Relaxed structures from a DFT study of an N dangling bond (backed by two Si) near the interface of Si3N4 on the polar faces of GaN

They can include metastable forms and reference structures, such as a clean host or a free molecule. Learned potentials proposed many of the starting structures, and made any amorphous part.

A reaction's end (Ga75H20N146Si50, net moment 1 μB), relaxed in r2SCAN:
291
Lattice="11.4786 0 0 -0.4415 11.4701 0 -0.2932 -0.2245 23.9293" pbc="T T T"
H 7.25 10.301 0.022
N 10.16 1.232 0.442
N 0.033 6.631 0.544
N 9.183 4.406 0.686
N 1.686 0.433 0.839
N 6.992 1.967 0.796
N 3.838 2.714 0.839
N 0.762 3.567 0.836
N 6.13 4.981 0.766
N 2.167 8.858 0.831
N 10.539 9.637 0.783
N 4.303 11.091 0.78
N 3.057 5.778 0.864
N 8.304 7.357 0.927
N 5.265 8.08 0.894
N 7.418 10.405 1.011
Ga 8.738 2.499 1.25
Ga 10.135 7.842 1.348
Ga 9.233 10.974 1.317
Ga 6.529 0.275 1.447
Ga 0.403 1.679 1.358
Ga 5.691 3.172 1.409
Ga 10.95 4.876 1.419
Ga 4.752 6.263 1.415
Ga 1.784 7.031 1.365
Ga 0.841 10.184 1.387
Ga 3.372 0.902 1.455
Ga 2.583 4.087 1.464
Ga 7.845 5.562 1.46
Ga 3.917 9.34 1.493
Ga 6.999 8.616 1.559
N 0.357 1.743 3.336
N 8.797 2.505 3.268
N 10.968 4.834 3.339
N 10.107 7.849 3.31
N 9.222 10.94 3.297
N 6.534 0.198 3.401
N 3.474 0.949 3.405
N 5.655 3.261 3.369
N 2.571 4.004 3.407
N 7.876 5.551 3.38
N 4.816 6.319 3.384
N 1.694 7.092 3.35
N 3.91 9.366 3.412
N 0.815 10.125 3.361
N 7.003 8.615 3.463
Ga 1.682 0.452 3.989
Ga 10.093 1.239 3.992
Ga 7.014 1.997 3.96
Ga 3.902 2.735 4.028
Ga 0.804 3.51 3.997
Ga 9.211 4.268 3.982
Ga 6.103 5.031 4.02
Ga 3.025 5.809 3.983
Ga -0.051 6.604 4.015
Ga 8.353 7.337 4.017
Ga 2.122 8.864 4.023
Ga 10.532 9.649 3.978
Ga 7.458 10.43 4.007
Ga 5.23 8.085 4.058
Ga 4.345 11.159 4.057
N 7.011 1.988 5.932
N 9.216 4.275 5.933
N 3.023 5.808 5.946
N 10.531 9.65 5.939
N 1.689 0.459 5.962
N 10.096 1.225 5.956
N 3.904 2.743 5.978
N 0.811 3.512 5.953
N 6.116 5.034 5.961
N -0.064 6.585 5.961
N 8.346 7.346 5.957
N 5.229 8.098 5.991
N 2.13 8.879 5.972
N 7.457 10.416 5.96
N 4.344 11.162 6
Ga 6.561 0.21 6.6
Ga 3.445 0.967 6.625
Ga 0.382 1.733 6.626
Ga 8.767 2.493 6.589
Ga 5.676 3.245 6.591
Ga 2.58 4.026 6.597
Ga 10.981 4.791 6.588
Ga 7.887 5.554 6.563
Ga 4.786 6.302 6.599
Ga 1.713 7.088 6.594
Ga 10.106 7.88 6.603
Ga 7.007 8.627 6.577
Ga 3.896 9.373 6.613
Ga 0.81 10.155 6.627
Ga 9.219 10.915 6.615
N 8.765 2.495 8.543
N 5.671 3.237 8.542
N 10.994 4.794 8.537
N 7.884 5.566 8.5
N 4.792 6.291 8.546
N 1.719 7.091 8.536
N 7.001 8.629 8.52
N 6.549 0.194 8.561
N 3.444 0.968 8.582
N 0.393 1.731 8.598
N 2.584 4.022 8.553
N 10.113 7.907 8.552
N 3.894 9.358 8.552
N 0.82 10.156 8.601
N 9.22 10.914 8.577
Ga 9.21 4.302 9.128
Ga -0.052 6.601 9.141
Ga 8.338 7.355 9.122
Ga 5.238 8.085 9.141
Ga 10.097 1.231 9.211
Ga 6.997 1.978 9.187
Ga 3.901 2.752 9.215
Ga 0.837 3.521 9.234
Ga 6.132 5.018 9.155
Ga 3.017 5.803 9.197
Ga 2.136 8.861 9.225
Ga 7.448 10.398 9.188
Ga 4.319 11.143 9.177
Ga 1.705 0.451 9.302
Ga 10.548 9.681 9.289
N 8.349 7.376 11.037
N 9.204 4.339 11.051
N 6.147 4.985 11.106
N 3.011 5.805 11.142
N -0.057 6.632 11.061
N 5.25 8.048 11.077
N 4.277 11.094 11.114
N 10.083 1.247 11.157
N 6.996 1.957 11.153
N 3.901 2.757 11.17
N 0.837 3.544 11.213
N 2.148 8.834 11.181
N 7.436 10.393 11.156
N 1.714 0.442 11.298
N 10.558 9.74 11.323
Ga 6.481 0.151 11.712
Ga 8.776 2.562 11.696
Ga 10.967 4.862 11.656
Ga 7.877 5.62 11.714
Ga 4.802 6.251 11.701
Ga 10.097 7.894 11.735
Ga 7.003 8.586 11.704
Ga 5.674 3.218 11.774
Ga 1.678 7.049 11.815
Ga 3.935 9.281 11.753
Ga 3.498 0.969 11.866
Ga 0.362 1.752 11.904
Ga 2.603 4.053 11.911
Ga 9.133 11.001 11.871
Ga 0.931 10.105 12.014
N 6.103 -0.032 13.54
H 3.83 1.134 13.454
H 0.268 1.785 13.452
N 8.913 2.944 13.547
N 10.805 5.155 13.599
N 8.086 5.765 13.631
N 5.007 6.091 13.598
N 10.007 7.79 13.63
N 6.986 8.268 13.593
N 1.406 7.111 13.739
N 4.06 8.668 13.745
N 2.948 4.247 13.789
N 9.024 -0.017 13.931
N 5.582 3.128 13.856
H -0.022 4.465 14.007
N 1.574 9.804 13.956
H 6.554 3.371 14.083
Si 9.144 4.555 14.085
Si 8.405 7.405 14.148
H 4.265 9.605 14.127
Si 5.497 7.597 14.194
Si 4.556 4.634 14.348
Si -0.21 6.804 14.268
Si 2.383 8.322 14.479
H 9.326 10.965 14.484
Si 5.576 1.306 14.554
Si 6.957 11.158 14.616
Si 8.819 1.703 14.698
Si 2.187 3.841 15.248
Si 0.904 10.597 15.243
N 7.242 1.355 15.269
N 0.551 3.42 15.311
N 1.538 0.808 15.486
N 10.679 10.658 15.659
N 3.394 2.71 15.84
N 9.171 4.317 15.757
N 4.655 0.428 15.901
N 10.083 1.829 15.896
N 5.692 7.633 15.907
N 8.47 7.85 15.854
N 6.59 10.157 15.926
N -0.391 6.77 16.016
N 4.705 4.82 16.08
Si -0.083 0.828 16.25
Si 10.568 3.447 16.21
N 2.796 8.024 16.171
Si 3.033 1.153 16.281
H 9.008 5.117 16.355
N 1.942 5.234 16.374
Si 7.038 8.572 16.441
Si 9.808 7.579 16.895
Si 4.371 7.909 16.901
N 1.291 10.033 16.89
Si 5.272 10.846 16.916
Si 4.547 3.33 16.977
H 6.42 2.037 17.053
Si 3.439 5.374 17.191
Si 0.49 5.729 17.15
Si -0.368 10.211 17.283
N 4.245 9.559 17.528
N 11.034 4.216 17.641
Si 2.506 9.158 17.598
N 5.702 2.346 17.715
H 6.805 6.039 17.845
N 2.596 1.337 17.925
N 10.311 8.918 17.927
N -0.147 0.33 17.985
N 9.39 6.44 18.093
N 4.054 6.677 18.097
N 6.854 0.106 18.17
N 3.493 3.984 18.188
N 7.087 8.755 18.153
H 2.043 0.599 18.335
N 0.605 6.73 18.586
H 8.72 2.134 18.68
Si 7.923 5.99 18.8
Si 2.668 2.718 18.932
Si 7.375 10.349 18.878
Si 5.918 1.264 19.148
N 9.629 2.199 19.131
Si 10.044 3.881 19.077
N 8.347 4.425 19.345
N 2.103 8.84 19.332
Si 10.363 0.682 19.409
Si 10.565 6.506 19.372
N 8.983 10.666 19.494
Si 10.115 9.292 19.634
Si 6.501 8.118 19.72
Si 4.273 6.266 19.822
N 4.978 -0.071 19.95
Si 1.603 7.258 19.939
N 1.294 3.021 19.96
N 3.806 2.295 20.123
N 10.923 4.974 20.089
N 5.424 4.893 20.167
N 2.563 5.85 20.273
N 7.497 6.856 20.255
N 9.9 7.769 20.315
N 4.892 7.915 20.266
N 6.642 9.747 20.317
N 6.397 2.467 20.368
Si 7.107 4.034 20.442
N 2.142 0.313 20.507
Si 1.125 4.646 20.614
N -0.027 9.885 20.591
Si 1.718 10.057 20.58
Si 3.775 0.734 20.796
Si 4.891 3.359 20.756
Si 4.78 9.731 20.802
N 10.988 0.931 21.131
Si 1.128 1.592 21.052
H -0.389 10.697 21.108
Si 8.697 7.372 21.471
H 0.164 8.227 21.52
N 0.705 7.363 21.561
N 3.138 9.871 21.674
Si 7.261 10.091 21.917
N 8.362 0.282 22.144
N 7.36 4.298 22.178
N 0.775 4.825 22.324
N 8.209 8.746 22.323
N 4.515 3.631 22.415
N 9.547 6.025 22.364
N 5.529 10.141 22.403
H 7.562 0.822 22.497
N 4.077 0.934 22.472
Si 9.803 1.256 22.497
N 1.674 2.296 22.536
N 10.119 3.032 22.519
H 5.49 6.116 22.564
Si -0.162 6.235 22.65
Si 8.967 4.394 22.839
Si 5.783 4.719 22.947
Si 3.427 2.4 23.047
Si 0.38 3.348 23.044
Si 4.051 10.822 22.959
H 1.932 8.633 23.738
H 10.174 9.398 23.691
H 7.956 7.286 23.845
H 5.011 7.911 23.804

A reaction's end (Ga75H22N146Si50, net moment 1 μB), relaxed in HSE06:
293
Lattice="11.4786 0 0 -0.4415 11.4701 0 -0.2932 -0.2245 23.9293" pbc="T T T"
H 7.251 10.298 0.024
N 10.161 1.232 0.446
N 0.03 6.63 0.54
N 9.183 4.406 0.685
N 6.993 1.966 0.818
N 3.838 2.714 0.837
N 0.762 3.566 0.835
N 6.13 4.981 0.765
N 2.166 8.858 0.84
N 10.539 9.637 0.793
N 4.303 11.088 0.776
N 1.686 0.433 0.862
N 3.055 5.777 0.886
N 8.306 7.358 0.93
N 5.265 8.079 0.902
N 7.418 10.403 1.012
Ga 8.739 2.5 1.254
Ga 9.232 10.973 1.322
Ga 6.529 0.27 1.45
Ga 0.403 1.682 1.362
Ga 5.69 3.173 1.41
Ga 10.951 4.876 1.415
Ga 4.753 6.262 1.42
Ga 1.78 7.03 1.369
Ga 10.135 7.841 1.353
Ga 0.841 10.184 1.397
Ga 3.376 0.902 1.455
Ga 2.582 4.083 1.467
Ga 7.845 5.562 1.458
Ga 3.917 9.339 1.497
Ga 7 8.615 1.564
N 0.355 1.744 3.34
N 8.799 2.506 3.272
N 10.968 4.834 3.337
N 10.107 7.847 3.315
N 9.221 10.939 3.302
N 6.533 0.196 3.404
N 3.476 0.949 3.407
N 5.653 3.262 3.372
N 2.57 4.001 3.411
N 7.876 5.55 3.379
N 4.816 6.318 3.39
N 1.691 7.091 3.356
N 3.91 9.366 3.416
N 0.815 10.124 3.369
N 7.004 8.613 3.467
Ga 1.683 0.453 3.989
Ga 10.092 1.239 3.994
Ga 7.013 1.997 3.955
Ga 3.901 2.735 4.032
Ga 0.803 3.511 4
Ga 9.213 4.269 3.982
Ga 6.104 5.03 4.022
Ga 3.024 5.807 3.983
Ga -0.052 6.602 4.019
Ga 8.353 7.335 4.018
Ga 2.122 8.863 4.027
Ga 10.532 9.647 3.98
Ga 7.457 10.428 4.008
Ga 5.23 8.084 4.06
Ga 4.344 11.159 4.06
N 7.008 1.989 5.929
N 9.217 4.277 5.933
N 10.532 9.647 5.94
N 1.689 0.459 5.965
N 10.095 1.225 5.958
N 3.902 2.744 5.983
N 0.81 3.511 5.957
N 6.117 5.034 5.964
N 3.022 5.806 5.95
N -0.065 6.583 5.966
N 8.346 7.345 5.959
N 5.228 8.097 5.993
N 2.13 8.877 5.975
N 7.456 10.414 5.959
N 4.343 11.161 6.005
Ga 6.563 0.21 6.597
Ga 3.446 0.967 6.628
Ga 0.382 1.733 6.627
Ga 8.763 2.495 6.583
Ga 5.675 3.244 6.593
Ga 2.577 4.025 6.604
Ga 10.981 4.789 6.594
Ga 7.887 5.554 6.565
Ga 4.785 6.3 6.6
Ga 1.713 7.086 6.597
Ga 10.105 7.878 6.605
Ga 7.006 8.625 6.576
Ga 3.896 9.371 6.614
Ga 0.811 10.154 6.626
Ga 9.219 10.911 6.608
N 8.757 2.5 8.534
N 5.668 3.238 8.545
N 10.996 4.79 8.546
N 7.884 5.567 8.501
N 4.791 6.291 8.547
N 1.718 7.091 8.54
N 7.001 8.626 8.519
N 6.553 0.194 8.559
N 3.446 0.969 8.59
N 0.391 1.729 8.601
N 2.579 4.021 8.565
N 10.114 7.904 8.555
N 3.895 9.356 8.553
N 0.82 10.154 8.601
N 9.22 10.907 8.566
Ga 9.208 4.301 9.129
Ga -0.052 6.599 9.145
Ga 8.338 7.355 9.124
Ga 5.24 8.083 9.142
Ga 10.083 1.228 9.188
Ga 6.994 1.979 9.189
Ga 3.901 2.757 9.219
Ga 6.133 5.019 9.156
Ga 3.017 5.805 9.2
Ga 2.136 8.861 9.226
Ga 7.451 10.395 9.183
Ga 4.326 11.139 9.168
Ga 1.704 0.447 9.298
Ga 0.834 3.513 9.25
Ga 10.548 9.68 9.289
N 8.351 7.377 11.038
N 10.052 1.241 11.116
N 9.203 4.34 11.051
N 6.149 4.988 11.103
N 3.013 5.813 11.145
N -0.056 6.63 11.066
N 5.254 8.05 11.078
N 7.443 10.386 11.146
N 4.29 11.085 11.108
N 6.989 1.957 11.155
N 3.902 2.767 11.186
N 0.832 3.526 11.246
N 2.15 8.836 11.184
N 1.726 0.437 11.3
N 10.559 9.743 11.323
Ga 6.496 0.143 11.712
Ga 8.771 2.562 11.691
Ga 10.963 4.861 11.662
Ga 7.878 5.623 11.716
Ga 4.809 6.255 11.706
Ga 10.097 7.894 11.739
Ga 7.007 8.587 11.709
Ga 3.522 0.967 11.809
Ga 5.683 3.228 11.792
Ga 1.677 7.055 11.821
Ga 3.938 9.276 11.756
Ga 0.324 1.718 11.883
Ga 2.604 4.073 11.923
Ga 9.131 11.005 11.868
Ga 0.931 10.103 12.015
H 0.011 1.544 13.405
H 2.38 2.208 13.434
N 6.127 -0.085 13.531
H 4.089 1.144 13.452
N 8.918 2.952 13.541
N 10.806 5.165 13.603
N 8.094 5.771 13.629
N 5.038 6.105 13.597
N 10.004 7.795 13.634
N 6.994 8.277 13.599
H 1.868 1.739 13.716
N 1.398 7.131 13.743
N 4.059 8.674 13.747
N 2.963 4.326 13.803
N 9.029 -0.009 13.932
N 5.592 3.154 13.852
H -0.022 4.48 14.015
N 1.573 9.818 13.966
H 6.559 3.381 14.1
Si 9.149 4.56 14.08
H 4.269 9.609 14.123
Si 8.406 7.407 14.153
Si 5.503 7.611 14.195
Si -0.215 6.813 14.272
Si 4.576 4.656 14.351
Si 5.522 1.273 14.488
Si 2.384 8.334 14.485
H 9.335 10.981 14.48
Si 6.963 11.162 14.621
Si 8.811 1.708 14.69
N 7.224 1.355 15.235
N 0.563 3.445 15.312
Si 2.21 3.875 15.257
Si 0.894 10.591 15.261
N 1.522 0.801 15.521
N 10.673 10.65 15.677
N 3.39 2.707 15.825
N 9.177 4.32 15.75
N 4.645 0.417 15.892
N 10.088 1.838 15.889
N 5.692 7.639 15.908
N 8.469 7.847 15.86
N 6.597 10.163 15.936
N -0.396 6.77 16.02
N 4.697 4.82 16.086
Si 10.566 3.452 16.209
N 2.799 8.033 16.174
Si -0.101 0.817 16.265
Si 3.035 1.152 16.291
H 9.013 5.116 16.35
N 1.936 5.236 16.395
Si 7.038 8.577 16.443
Si 9.805 7.578 16.902
Si 4.374 7.916 16.902
N 1.287 10.029 16.9
Si 5.271 10.851 16.912
H 6.388 2.003 17.031
Si 4.54 3.323 16.968
Si 3.439 5.375 17.201
Si 0.477 5.732 17.159
Si -0.369 10.208 17.299
N 4.246 9.562 17.53
N 11.027 4.22 17.64
Si 2.51 9.158 17.599
N 5.684 2.326 17.701
N 2.594 1.344 17.93
H 6.804 6.049 17.854
N 10.306 8.914 17.935
N -0.154 0.327 17.994
N 9.393 6.438 18.099
N 4.054 6.682 18.099
N 6.844 0.108 18.172
N 3.5 3.98 18.188
N 7.086 8.757 18.157
H 2.034 0.609 18.332
N 0.599 6.734 18.589
H 8.713 2.144 18.718
Si 7.926 5.995 18.806
Si 2.673 2.718 18.939
Si 7.367 10.352 18.875
Si 5.904 1.268 19.144
N 9.636 2.207 19.134
Si 10.045 3.889 19.077
N 2.106 8.838 19.332
Si 10.36 0.684 19.419
N 8.348 4.43 19.351
Si 10.564 6.51 19.38
N 8.977 10.669 19.496
Si 10.108 9.295 19.636
Si 6.5 8.12 19.721
Si 4.272 6.272 19.822
Si 1.6 7.258 19.934
N 4.978 -0.07 19.952
N 1.298 3.027 19.963
N 3.808 2.289 20.128
N 10.925 4.978 20.092
N 5.42 4.899 20.178
N 2.561 5.853 20.268
N 7.494 6.857 20.258
N 9.894 7.774 20.321
N 4.891 7.92 20.265
N 6.638 9.749 20.316
N 6.392 2.479 20.354
Si 7.101 4.046 20.441
N 2.139 0.315 20.504
Si 1.124 4.653 20.614
N -0.026 9.888 20.583
Si 1.718 10.059 20.572
Si 3.773 0.726 20.8
Si 4.891 3.359 20.757
Si 4.782 9.739 20.797
N 10.99 0.932 21.137
Si 1.131 1.597 21.051
H -0.383 10.7 21.099
N 0.695 7.357 21.548
Si 8.69 7.372 21.473
H 0.15 8.217 21.497
N 3.141 9.885 21.664
Si 7.261 10.089 21.914
N 8.37 0.276 22.152
N 7.36 4.296 22.177
N 0.774 4.825 22.324
N 8.198 8.741 22.325
N 4.517 3.626 22.416
N 9.542 6.024 22.365
N 5.53 10.144 22.398
H 7.568 0.819 22.487
N 4.072 0.933 22.476
Si 9.807 1.254 22.505
N 1.674 2.299 22.536
N 10.12 3.029 22.525
H 5.485 6.111 22.565
Si -0.17 6.23 22.643
Si 8.967 4.393 22.839
Si 5.783 4.715 22.943
Si 3.426 2.4 23.045
Si 0.378 3.348 23.043
Si 4.053 10.824 22.955
H 1.928 8.636 23.749
H 10.177 9.397 23.703
H 5.011 7.908 23.814
H 7.962 7.292 23.851

A reaction's end (Ga75H22N146Si50, net moment 1 μB), relaxed in HSE06:
293
Lattice="11.4786 0 0 -0.4415 11.4701 0 -0.2932 -0.2245 23.9293" pbc="T T T"
H 7.25 10.306 0.026
N 10.161 1.23 0.45
N 0.029 6.63 0.538
N 9.183 4.404 0.685
N 6.995 1.966 0.817
N 3.84 2.714 0.837
N 0.762 3.566 0.835
N 6.132 4.981 0.759
N 2.167 8.86 0.838
N 10.54 9.638 0.792
N 4.305 11.089 0.779
N 1.687 0.434 0.862
N 3.057 5.778 0.883
N 8.306 7.359 0.929
N 5.267 8.081 0.9
N 7.419 10.404 1.014
Ga 8.74 2.5 1.256
Ga 9.233 10.973 1.324
Ga 0.405 1.682 1.364
Ga 5.692 3.174 1.409
Ga 10.951 4.876 1.414
Ga 4.755 6.263 1.415
Ga 1.781 7.032 1.364
Ga 10.136 7.842 1.352
Ga 0.842 10.184 1.397
Ga 6.531 0.272 1.452
Ga 3.377 0.903 1.455
Ga 2.583 4.084 1.465
Ga 7.846 5.563 1.455
Ga 3.918 9.339 1.496
Ga 7.001 8.617 1.564
N 0.357 1.747 3.341
N 8.8 2.509 3.273
N 10.969 4.837 3.336
N 10.108 7.851 3.314
N 9.222 10.942 3.303
N 6.536 0.199 3.406
N 3.479 0.951 3.406
N 5.657 3.265 3.37
N 2.572 4.005 3.408
N 7.877 5.554 3.376
N 4.82 6.321 3.385
N 1.693 7.095 3.351
N 3.912 9.368 3.415
N 0.816 10.127 3.369
N 7.005 8.617 3.467
Ga 1.685 0.456 3.987
Ga 10.094 1.242 3.995
Ga 7.015 2 3.959
Ga 3.905 2.738 4.027
Ga 0.805 3.515 3.998
Ga 9.212 4.272 3.98
Ga 6.105 5.034 4.021
Ga 3.027 5.812 3.977
Ga -0.049 6.606 4.014
Ga 8.353 7.338 4.017
Ga 2.124 8.866 4.024
Ga 10.532 9.651 3.981
Ga 7.459 10.432 4.012
Ga 5.232 8.088 4.06
Ga 4.347 11.161 4.059
N 7.013 1.993 5.933
N 9.216 4.28 5.932
N 3.027 5.815 5.943
N 10.531 9.655 5.94
N 1.692 0.465 5.961
N 10.097 1.23 5.959
N 3.908 2.748 5.977
N 0.813 3.519 5.954
N 6.119 5.039 5.962
N -0.062 6.591 5.959
N 8.346 7.349 5.958
N 5.231 8.103 5.993
N 2.134 8.882 5.972
N 7.459 10.42 5.964
N 4.347 11.165 6.003
Ga 6.564 0.215 6.601
Ga 3.45 0.972 6.622
Ga 0.384 1.739 6.622
Ga 8.768 2.499 6.589
Ga 5.679 3.249 6.592
Ga 2.585 4.033 6.591
Ga 10.98 4.798 6.584
Ga 7.888 5.559 6.565
Ga 4.788 6.307 6.599
Ga 1.716 7.092 6.592
Ga 10.106 7.883 6.599
Ga 7.008 8.631 6.579
Ga 3.899 9.377 6.615
Ga 0.813 10.159 6.62
Ga 9.22 10.92 6.615
N 8.767 2.503 8.545
N 5.675 3.244 8.544
N 2.592 4.033 8.546
N 10.99 4.806 8.533
N 7.885 5.572 8.503
N 4.796 6.299 8.547
N 1.722 7.098 8.535
N 10.111 7.91 8.546
N 7.002 8.636 8.523
N 6.553 0.202 8.564
N 3.451 0.975 8.578
N 0.397 1.742 8.598
N 3.898 9.365 8.555
N 0.822 10.159 8.592
N 9.221 10.921 8.577
Ga 9.21 4.309 9.131
Ga -0.05 6.612 9.136
Ga 8.339 7.361 9.123
Ga 5.24 8.091 9.144
Ga 10.099 1.239 9.205
Ga 7 1.986 9.192
Ga 3.904 2.761 9.213
Ga 0.843 3.541 9.212
Ga 6.133 5.025 9.158
Ga 3.021 5.812 9.198
Ga 2.139 8.869 9.223
Ga 7.448 10.406 9.191
Ga 4.324 11.149 9.179
Ga 1.713 0.453 9.284
Ga 10.551 9.682 9.278
N 8.347 7.382 11.039
N 9.204 4.345 11.056
N 6.148 4.991 11.109
N 3.018 5.821 11.144
N -0.056 6.652 11.056
N 5.253 8.056 11.082
N 4.285 11.099 11.116
N 10.088 1.257 11.159
N 7.001 1.967 11.161
N 3.903 2.768 11.169
N 0.849 3.592 11.193
N 2.152 8.842 11.182
N 7.436 10.402 11.162
N 1.727 0.442 11.272
N 10.558 9.739 11.298
Ga 10.963 4.889 11.648
Ga 6.482 0.163 11.723
Ga 8.782 2.57 11.707
Ga 7.877 5.628 11.719
Ga 4.808 6.259 11.709
Ga 10.093 7.904 11.732
Ga 7.005 8.592 11.711
Ga 0.393 1.795 11.842
Ga 5.674 3.225 11.777
Ga 1.679 7.061 11.818
Ga 3.937 9.287 11.755
Ga 3.501 0.976 11.86
Ga 2.617 4.072 11.917
Ga 9.141 11.004 11.851
Ga 0.931 10.113 12.007
H 0.112 0.433 13.401
H 3.785 1.136 13.453
H -0.549 11.164 13.462
N 6.087 0.001 13.552
N 8.942 2.944 13.561
N 10.797 5.197 13.586
N 8.09 5.772 13.635
N 5.019 6.089 13.605
N 9.997 7.816 13.631
N 6.983 8.27 13.599
N 1.399 7.124 13.742
N 4.06 8.666 13.749
N 2.948 4.275 13.797
N 5.569 3.129 13.868
N 8.988 -0.004 13.959
H -0.014 4.531 14
N 1.575 9.8 13.981
H 6.537 3.372 14.101
Si 9.157 4.568 14.081
H 4.264 9.599 14.135
Si 8.403 7.413 14.155
Si 5.497 7.597 14.198
Si -0.22 6.833 14.266
H 0.457 2.638 14.439
Si 4.55 4.639 14.358
Si 2.386 8.326 14.49
H 9.266 10.958 14.513
Si 5.566 1.328 14.574
Si 6.93 11.182 14.633
Si 8.812 1.711 14.728
N 0.55 3.376 15.139
N 7.226 1.377 15.29
Si 2.172 3.896 15.262
Si 0.89 10.573 15.275
N 1.498 0.789 15.509
N 9.211 4.315 15.745
N 10.666 10.613 15.722
N 3.357 2.723 15.84
N 4.638 0.446 15.906
N 10.094 1.818 15.911
N 5.694 7.634 15.91
N 8.469 7.856 15.862
N 6.571 10.166 15.931
N -0.394 6.779 16.016
N 4.691 4.815 16.09
Si 10.616 3.441 16.165
N 2.804 8.025 16.179
Si -0.117 0.778 16.303
Si 3.004 1.163 16.28
H 9.059 5.099 16.364
N 1.939 5.237 16.398
Si 7.033 8.582 16.441
Si 9.804 7.577 16.904
Si 4.377 7.912 16.905
N 1.298 10.024 16.916
Si 5.259 10.855 16.923
Si 4.519 3.322 16.981
H 6.394 2.03 17.06
Si 3.433 5.379 17.202
Si 0.486 5.737 17.153
Si -0.352 10.182 17.333
N 4.246 9.559 17.533
N 11.068 4.195 17.608
Si 2.516 9.147 17.609
N 5.671 2.335 17.717
H 6.809 6.043 17.843
N 2.577 1.346 17.925
N -0.143 0.303 18.026
N 10.31 8.895 17.959
N 9.399 6.42 18.091
N 4.057 6.682 18.103
N 6.837 0.108 18.177
N 3.487 3.989 18.2
N 7.083 8.759 18.155
H 2.04 0.603 18.343
N 0.603 6.73 18.588
H 8.725 2.132 18.71
Si 7.928 5.981 18.798
Si 2.668 2.715 18.941
Si 7.362 10.351 18.881
Si 10.06 3.877 19.048
N 9.647 2.196 19.128
Si 5.893 1.266 19.152
N 8.354 4.415 19.338
N 2.107 8.831 19.341
Si 10.36 0.673 19.435
Si 10.566 6.501 19.377
N 8.972 10.661 19.507
Si 6.5 8.113 19.718
Si 10.102 9.284 19.653
Si 4.274 6.263 19.823
Si 1.601 7.249 19.939
N 4.974 -0.082 19.955
N 1.3 3.017 19.972
N 3.818 2.277 20.116
N 10.929 4.964 20.074
N 5.425 4.89 20.175
N 7.495 6.847 20.249
N 2.562 5.846 20.272
N 9.893 7.757 20.325
N 4.893 7.912 20.269
N 6.635 9.741 20.319
N 6.396 2.468 20.361
Si 7.108 4.035 20.436
N 2.137 0.306 20.508
Si 1.123 4.645 20.613
N -0.029 9.877 20.598
Si 1.717 10.05 20.582
Si 3.771 0.718 20.802
Si 4.895 3.351 20.755
Si 4.781 9.728 20.803
N 10.99 0.922 21.148
Si 1.13 1.589 21.058
H -0.384 10.691 21.113
N 0.694 7.349 21.549
Si 8.687 7.357 21.472
H 0.151 8.21 21.499
N 3.14 9.877 21.673
Si 7.26 10.079 21.916
N 8.37 0.265 22.16
N 7.362 4.291 22.173
N 0.769 4.819 22.321
N 8.195 8.727 22.323
N 4.517 3.622 22.412
N 9.542 6.013 22.363
N 5.53 10.137 22.402
H 7.568 0.807 22.497
N 4.072 0.929 22.476
Si 9.806 1.247 22.513
N 1.675 2.293 22.54
N 10.12 3.022 22.528
H 5.487 6.108 22.558
Si -0.171 6.224 22.643
Si 8.968 4.385 22.838
Si 5.785 4.712 22.937
Si 3.426 2.397 23.046
Si 0.377 3.343 23.043
Si 4.054 10.82 22.958
H 1.931 8.64 23.747
H 10.179 9.399 23.703
H 7.963 7.298 23.85
H 5.014 7.913 23.812
